Relaxed surfaces of Ta2NiAs (P21/m)

Miller indices refer to the conventional cell with roughly a = 5.1 Å, b = 3.6 Å, c = 7.0 Å, beta = 109.9°. A slab's termination, or an adsorbate's site, needn't be the most stable one. Unless it was free, the lattice is the bulk crystal's, which may come from another functional.

A (100) slab (6 As, 6 Ni and 12 Ta atoms), relaxed in PBEsol:
24
Lattice="3.572 0 0 0 7.0077 0 0 0 27.842" pbc="T T F"
As 0.893 0.872 7.324
Ni 0.893 4.389 7.602
Ta 2.679 2.587 8.274
Ta 2.679 6.168 8.264
Ta 0.893 0.905 10.028
Ta 0.893 4.354 9.968
Ni 2.679 2.66 10.791
As 2.679 6.14 10.844
As 0.893 2.626 12.211
Ni 0.893 6.11 12.246
Ta 2.679 0.84 13.014
Ta 2.679 4.394 13.042
Ta 0.893 2.618 14.828
Ta 0.893 6.071 14.8
As 2.679 0.832 15.631
Ni 2.679 4.356 15.596
As 0.893 4.325 16.998
Ni 0.893 0.798 17.051
Ta 2.679 2.553 17.814
Ta 2.679 6.112 17.874
Ta 0.893 0.871 19.568
Ta 0.893 4.298 19.578
Ni 2.679 6.077 20.24
As 2.679 2.586 20.518

A (012) slab (10 As, 10 Ni and 20 Ta atoms), relaxed in PBEsol:
40
Lattice="5.0836 0 0 -2.3834 9.7193 0 0 0 25.4731" pbc="T T F"
As 3.834 1.032 7.301
Ni 2.675 5.989 7.569
Ta 3.884 3.58 7.942
As 1.283 4.17 7.881
Ta 2.795 8.447 7.866
Ni 0.086 9.082 8.178
Ta 1.167 1.566 8.274
Ta -0.03 6.444 8.252
Ni 2.505 3.299 9.897
As 1.339 8.142 9.929
Ta 2.738 5.859 10.022
Ta 3.871 1.037 10.061
Ta -0.038 3.914 10.48
Ta -1.238 8.719 10.499
Ni 0.069 6.454 10.73
As 1.245 1.633 10.822
Ni 2.629 0.644 12.318
As 1.398 5.478 12.306
Ta 2.802 3.252 12.458
Ta 1.547 8.111 12.539
Ta -1.23 6.076 12.934
Ta -0.102 1.216 13.015
Ni 0.071 3.824 13.155
As -1.081 8.71 13.167
As 1.455 2.836 14.651
Ni 0.248 7.733 14.743
Ta 2.738 0.554 14.993
Ta 1.555 5.468 14.974
Ta 3.913 3.431 15.412
As -1.022 6.045 15.544
Ta 2.663 8.328 15.451
Ni 0.195 1.17 15.576
Ta 1.533 2.902 17.199
Ta 0.347 7.743 17.221
Ni 0.231 5.105 17.295
Ta 3.9 0.889 17.531
As 1.418 0.299 17.592
Ta 2.606 5.741 17.607
Ni 2.726 8.198 17.904
As 3.95 3.436 18.172

A (001) slab (4 As, 4 Ni and 8 Ta atoms), relaxed in PBEsol:
16
Lattice="3.572 0 0 0 5.0836 0 0 0 27.0119" pbc="T T F"
As 2.679 3.534 7.895
Ta 2.679 1.063 7.972
Ni 0.893 4.727 8.841
Ta 0.893 2.293 9.716
Ta 2.679 0.048 10.69
Ni 2.679 2.426 11.624
As 0.893 3.769 12.077
Ta 0.893 1.149 12.984
Ta 2.679 3.935 14.028
As 2.679 1.315 14.935
Ni 0.893 2.658 15.388
Ta 0.893 5.035 16.322
Ta 2.679 2.79 17.296
Ni 2.679 0.357 18.171
Ta 0.893 4.02 19.04
As 0.893 1.55 19.117

A (11-2) slab (10 As, 10 Ni and 20 Ta atoms), relaxed in PBEsol:
40
Lattice="6.2131 0 0 0.1558 7.9658 0 0 0 25.4064" pbc="T T F"
As 4.845 6.816 7.277
Ni 1.76 2.86 7.513
As 5.683 2.88 7.792
Ta 3.656 1.281 7.878
Ta 0.68 5.324 7.92
Ta 3.583 4.421 8.209
Ni 2.683 6.79 8.151
Ta 0.388 0.404 8.269
Ni 5.772 4.326 9.834
As 2.59 0.367 9.941
Ta 1.662 2.895 9.981
Ta 4.895 6.84 10.037
Ta 4.636 1.999 10.454
Ta 1.534 5.991 10.471
Ni 0.463 0.491 10.711
As 3.668 4.448 10.757
As 0.544 2.111 12.301
Ni 3.758 6.118 12.317
Ta 5.838 4.58 12.427
Ta 2.684 0.577 12.539
Ta 5.688 7.633 12.867
Ta 2.533 3.629 12.979
Ni 4.613 2.092 13.089
As 1.614 6.099 13.105
As 4.703 3.761 14.649
Ni 1.695 7.718 14.695
Ta 0.625 2.219 14.935
Ta 3.736 6.21 14.953
Ta 3.476 1.369 15.369
Ta 0.496 5.314 15.425
As 5.782 7.842 15.465
Ni 2.6 3.883 15.573
Ta 1.771 7.805 17.137
Ta 4.789 3.788 17.197
Ni 5.688 1.419 17.256
Ta 1.479 2.886 17.487
Ta 4.715 6.929 17.528
As 2.688 5.33 17.615
Ni 0.399 5.349 17.893
As 3.527 1.394 18.129
